Relaxed structures: In0.625Ga0.375As/In0.4375Al0.5625As0.6875Sb0.3125 on InAs0.5625P0.4375(001)

Each layer is strained to the substrate's lattice, and an alloy is one quasirandom cell.

Bulk In0.625Ga0.375As, strained in its (001) plane (In0.625Ga0.375As), relaxed in r2SCAN+rVV10:
{"group": "Pm", "cell": {"a": 8.482, "b": 8.482, "c": 11.695, "beta": 90.0}, "sites": [["As", "1a", 0.2498, 0, 0.1872], ["As", "1a", 0.2619, 0, 0.683], ["As", "1a", 0.7372, 0, 0.6963], ["As", "1a", 0.7503, 0, 0.1926], ["As", "1b", 0.2493, 0.5, 0.6737], ["As", "1b", 0.2633, 0.5, 0.1769], ["As", "1b", 0.7377, 0.5, 0.1823], ["As", "1b", 0.7495, 0.5, 0.6872], ["As", "2c", 0.5014, 0.2498, 0.4545], ["As", "2c", 0.5115, 0.2624, 0.9352], ["As", "2c", 0.9882, 0.2498, 0.9253], ["As", "2c", 0.9994, 0.2629, 0.4448], ["Ga", "1a", 0.5036, 0, 0.5687], ["Ga", "1b", 0.5031, 0.5, 0.5673], ["Ga", "1b", 0.5051, 0.5, 0.0575], ["Ga", "1b", 0.9961, 0.5, 0.5659], ["Ga", "2c", 0.7455, 0.2541, 0.8083], ["In", "1a", 0.5043, 0, 0.0584], ["In", "1a", 0.9955, 0, 0.5669], ["In", "1a", 0.9956, 0, 0.0578], ["In", "1b", 0.9963, 0.5, 0.0572], ["In", "2c", 0.254, 0.2544, 0.8084], ["In", "2c", 0.2551, 0.2546, 0.3163], ["In", "2c", 0.7457, 0.2547, 0.3178]]}

Bulk In0.4375Al0.5625As0.6875Sb0.3125, strained in its (001) plane (9 Al, 11 As, 7 In and 5 Sb atoms), relaxed in r2SCAN+rVV10:
32
Lattice="8.4825 0 0 0 8.4825 0 0 0 11.964" pbc="T T T"
Al 0.041 4.227 0.478
In 0.1 0.024 0.601
Al 4.21 4.099 0.598
Al 4.106 0.153 0.707
Sb 6.404 4.248 2.025
Sb 2.081 4.14 2.137
Sb 6.294 8.473 2.177
As 2.167 0.097 2.263
Al 2.018 2.061 3.737
In 6.483 2.174 3.83
In 2.135 6.39 3.798
In 6.349 6.3 3.898
As 0.144 2.213 5.314
Sb 4.136 2.205 5.295
As 0.025 6.275 5.409
As 4.217 6.266 5.437
In 0.034 0.042 6.807
Al 0.05 4.208 6.793
Al 4.204 4.292 6.892
In 4.214 8.438 6.907
As 6.381 4.13 8.147
As 6.395 0.109 8.34
As 2.103 4.235 8.253
As 2.086 0.008 8.442
Al 2.036 6.322 9.627
Al 2.117 2.162 9.693
Al 6.354 2.155 9.696
In 6.432 6.324 9.667
As 0.007 2.206 11.018
As 4.218 2.112 11.09
As 0.125 6.284 11.12
Sb 4.122 6.381 11.227

A superlattice of the two layers (13 Al, 39 As, 7 Ga, 28 In and 9 Sb atoms), relaxed in r2SCAN:
96
Lattice="8.4825 0 0 0 8.4825 0 0 0 35.4904" pbc="T T T"
In 0.066 4.247 0.696
Ga 4.202 4.307 0.759
In 4.234 8.419 0.815
In 0.04 8.469 0.751
As 6.282 4.248 2.085
As 2.229 4.268 2.213
As 2.117 8.464 2.342
As 6.396 8.477 2.266
In 6.329 2.175 3.702
In 6.35 6.307 3.716
In 2.17 2.162 3.783
In 2.152 6.325 3.83
As 8.458 2.236 5.221
As 4.284 2.122 5.337
As 8.451 6.252 5.261
As 4.293 6.361 5.343
In 8.434 0.012 6.646
Ga 4.284 4.24 6.648
Ga 8.439 4.234 6.639
Ga 4.293 0.001 6.665
As 2.119 4.238 7.868
As 2.226 0.003 7.979
As 6.36 4.237 8.042
As 6.258 0.004 8.153
In 2.152 2.162 9.441
Ga 6.327 2.159 9.436
In 2.152 6.32 9.433
Ga 6.326 6.324 9.431
As 8.373 2.128 10.798
As 8.374 6.355 10.787
As 4.348 2.234 10.896
As 4.345 6.25 10.893
In 4.289 0.003 12.297
Ga 4.302 4.241 12.318
In 8.417 4.246 12.338
In 8.423 8.478 12.311
As 2.234 4.239 13.659
As 2.121 0.004 13.751
As 6.236 4.249 13.833
As 6.347 8.476 13.887
In 2.152 2.149 15.247
In 2.176 6.336 15.232
In 6.306 2.126 15.374
In 6.286 6.359 15.399
As 0.048 6.288 16.745
As 0.03 2.199 16.783
As 4.179 2.089 16.923
As 4.159 6.399 16.954
Al 0.029 4.263 18.099
Al 4.19 4.231 18.174
In 0.097 8.465 18.24
Al 4.095 0.021 18.319
Sb 6.378 4.278 19.603
Sb 2.081 4.182 19.72
Sb 6.281 8.44 19.776
As 2.171 0.05 19.866
Al 2.032 2.062 21.267
In 6.46 2.177 21.369
In 2.127 6.384 21.416
In 6.352 6.29 21.501
As 0.14 2.215 22.822
Sb 4.126 2.211 22.839
As 0.02 6.274 22.993
As 4.218 6.266 23.015
In 0.032 0.06 24.337
Al 0.048 4.192 24.32
Al 4.202 4.286 24.435
In 4.214 8.449 24.447
As 6.386 4.121 25.656
As 2.096 4.228 25.763
As 6.398 0.113 25.859
As 2.082 0.012 25.96
Al 2.033 6.316 27.117
Al 2.114 2.167 27.188
Al 6.361 2.16 27.192
In 6.438 6.316 27.16
As 4.221 2.127 28.546
As 0.009 2.212 28.498
As 0.129 6.281 28.605
Sb 4.121 6.366 28.697
Al 0.049 4.224 29.915
In 0.104 0.03 30.024
Al 4.211 4.089 30.033
Al 4.109 0.163 30.08
Sb 6.409 4.236 31.445
Sb 6.275 -0.001 31.545
As 2.199 0.113 31.632
Sb 2.087 4.121 31.564
Al 2.047 2.032 33.148
In 2.171 6.416 33.139
In 6.489 2.148 33.226
In 6.327 6.321 33.26
As 0.153 2.089 34.68
Sb 4.159 2.196 34.714
As 0.041 6.382 34.672
As 4.212 6.28 34.801
